Relaxed structures: Fm-3m Pd(111) on Pmc21 AlInN2(010) [wurtzite (10-10)]

8 cells of Pd(111) on 3 of AlInN2(010), with [10-1] along [001]; the film is strained by +3.3% and −2.6% in the plane and −0.1% along its normal. The learned potential PET-MAD placed the film on the substrate, for up to three pairs of terminations. DFT then relaxed up to 6 Å on each side of the interface, with the rest of the substrate held and the rest of the film rigid, and the same atoms of each slab alone.

The interface (Al24In24N48Pd48), relaxed in r2SCAN+rVV10:
144
Lattice="0 5.3682 0 -9.8641 0 0 0 0 48" pbc="T T F"
N -6.577 3.134 6.867
N -3.288 3.134 6.867
N 0 3.134 6.867
In -6.578 5.17 7.026
In -3.29 5.17 7.026
In -0.002 5.17 7.026
Al -8.22 2.661 7.65
Al -4.932 2.661 7.65
Al -1.644 2.661 7.65
N -8.222 0.783 7.889
N -4.934 0.783 7.889
N -1.646 0.783 7.889
N -8.221 3.475 9.415
N -4.933 3.475 9.415
N -1.645 3.475 9.415
Al -8.22 5.346 9.63
Al -4.932 5.346 9.63
Al -1.644 5.346 9.63
N -6.577 0.509 10.445
N -3.289 0.509 10.445
N -0.001 0.509 10.445
In -6.577 2.694 10.509
In -3.289 2.694 10.509
In -0.001 2.694 10.509
In -6.576 5.364 12.54
In -3.288 5.364 12.54
In 0 5.364 12.54
N -6.576 3.183 12.62
N -3.288 3.183 12.62
N 0 3.183 12.62
Al -8.22 2.673 13.483
Al -4.932 2.673 13.483
Al -1.644 2.673 13.483
N -8.22 0.796 13.636
N -4.932 0.796 13.636
N -1.644 0.796 13.636
N -8.22 3.481 15.18
N -4.932 3.481 15.18
N -1.644 3.481 15.18
Al -8.22 5.357 15.332
Al -4.932 5.357 15.332
Al -1.644 5.357 15.332
N -6.576 0.499 16.195
N -3.288 0.499 16.195
N 0 0.499 16.195
In -6.576 2.68 16.275
In -3.288 2.68 16.275
In 0 2.68 16.275
In -6.576 5.364 18.302
In -3.288 5.364 18.302
In 0 5.364 18.302
N -6.576 3.183 18.382
N -3.288 3.183 18.382
N 0 3.183 18.382
Al -8.22 2.673 19.245
Al -4.932 2.673 19.245
Al -1.644 2.673 19.245
N -8.22 0.796 19.398
N -4.932 0.796 19.398
N -1.644 0.796 19.398
N -8.22 3.481 20.942
N -4.932 3.481 20.942
N -1.644 3.481 20.942
Al -8.22 5.357 21.094
Al -4.932 5.357 21.094
Al -1.644 5.357 21.094
N -6.576 0.499 21.958
N -3.288 0.499 21.958
N 0 0.499 21.958
In -6.576 2.68 22.037
In -3.288 2.68 22.037
In 0 2.68 22.037
In -9.848 0.004 24.077
In -6.587 0.004 24.078
N -9.855 3.191 24.125
N -6.579 3.192 24.125
N -3.287 3.183 24.128
In -3.287 5.36 24.061
Al -8.216 2.692 24.99
Al -4.937 2.671 24.976
Al -1.636 2.671 24.973
N -1.642 0.799 25.149
N -8.218 0.821 25.207
N -4.929 0.799 25.152
N -4.944 3.498 26.646
N -1.629 3.497 26.642
N -8.215 3.553 26.655
Al -8.214 0.043 26.946
Al -4.928 5.363 26.864
Al -1.644 5.362 26.86
N -3.283 0.487 27.681
N -6.53 0.566 27.722
N -0.041 0.562 27.721
In -3.286 2.724 27.734
In -9.836 2.756 27.773
In -6.597 2.761 27.788
Pd -3.271 4.993 29.606
Pd -5.858 0.727 29.742
Pd -0.693 0.709 29.739
Pd -8.209 2.103 30.039
Pd -8.204 4.745 29.973
Pd -0.861 3.449 30.11
Pd -5.681 3.471 30.116
Pd -3.276 2.2 30.227
Pd -9.165 0.753 32.226
Pd -4.281 0.762 32.166
Pd -6.648 2.112 32.248
Pd -6.693 4.812 32.237
Pd -1.802 4.845 32.152
Pd -1.68 2.107 32.295
Pd -9.113 3.451 32.272
Pd -4.163 3.5 32.307
Pd -2.654 0.777 34.448
Pd -7.577 0.778 34.466
Pd -5.096 2.119 34.476
Pd -0.154 2.111 34.488
Pd -7.562 3.462 34.486
Pd -2.615 3.468 34.49
Pd -5.112 4.811 34.461
Pd -0.19 4.799 34.455
Pd -5.99 0.777 36.696
Pd -1.058 0.777 36.696
Pd -8.456 2.119 36.696
Pd -3.524 2.119 36.696
Pd -5.99 3.461 36.696
Pd -1.058 3.461 36.696
Pd -8.456 4.803 36.696
Pd -3.524 4.803 36.696
Pd -9.349 0.778 38.907
Pd -4.417 0.778 38.907
Pd -6.883 2.12 38.907
Pd -1.951 2.12 38.907
Pd -9.349 3.462 38.907
Pd -4.417 3.462 38.907
Pd -6.883 4.804 38.907
Pd -1.951 4.804 38.907
Pd -7.78 0.778 41.152
Pd -2.848 0.778 41.152
Pd -5.314 2.12 41.152
Pd -0.382 2.12 41.152
Pd -7.78 3.462 41.152
Pd -2.848 3.462 41.152
Pd -5.314 4.804 41.152
Pd -0.382 4.804 41.152

The strained slab of Fm-3m Pd(111) alone (Pd48), relaxed in r2SCAN+rVV10:
48
Lattice="0 5.3682 0 -9.8641 0 0 0 0 25.6" pbc="T T F"
Pd -5.761 0.776 7.231
Pd -0.831 0.779 7.233
Pd -8.229 2.118 7.232
Pd -3.295 2.118 7.233
Pd -5.762 3.46 7.232
Pd -0.83 3.462 7.233
Pd -8.228 4.803 7.233
Pd -3.294 4.802 7.234
Pd -9.13 0.774 9.479
Pd -4.2 0.773 9.48
Pd -6.665 2.116 9.477
Pd -1.734 2.117 9.479
Pd -9.13 3.458 9.479
Pd -4.2 3.457 9.479
Pd -6.665 4.8 9.479
Pd -1.733 4.801 9.478
Pd -7.557 0.771 11.695
Pd -2.624 0.772 11.694
Pd -5.093 2.114 11.695
Pd -0.161 2.112 11.693
Pd -7.559 3.455 11.695
Pd -2.627 3.456 11.694
Pd -5.092 4.798 11.695
Pd -0.16 4.796 11.694
Pd -5.98 0.769 13.913
Pd -1.048 0.769 13.913
Pd -8.446 2.111 13.913
Pd -3.514 2.111 13.913
Pd -5.98 3.453 13.913
Pd -1.048 3.453 13.913
Pd -8.446 4.795 13.913
Pd -3.514 4.795 13.913
Pd -9.338 0.771 16.124
Pd -4.406 0.771 16.124
Pd -6.872 2.113 16.124
Pd -1.94 2.113 16.124
Pd -9.338 3.455 16.124
Pd -4.406 3.455 16.124
Pd -6.872 4.797 16.124
Pd -1.94 4.797 16.124
Pd -7.769 0.771 18.369
Pd -2.838 0.771 18.369
Pd -5.303 2.113 18.369
Pd -0.371 2.113 18.369
Pd -7.769 3.455 18.369
Pd -2.838 3.455 18.369
Pd -5.303 4.797 18.369
Pd -0.371 4.797 18.369
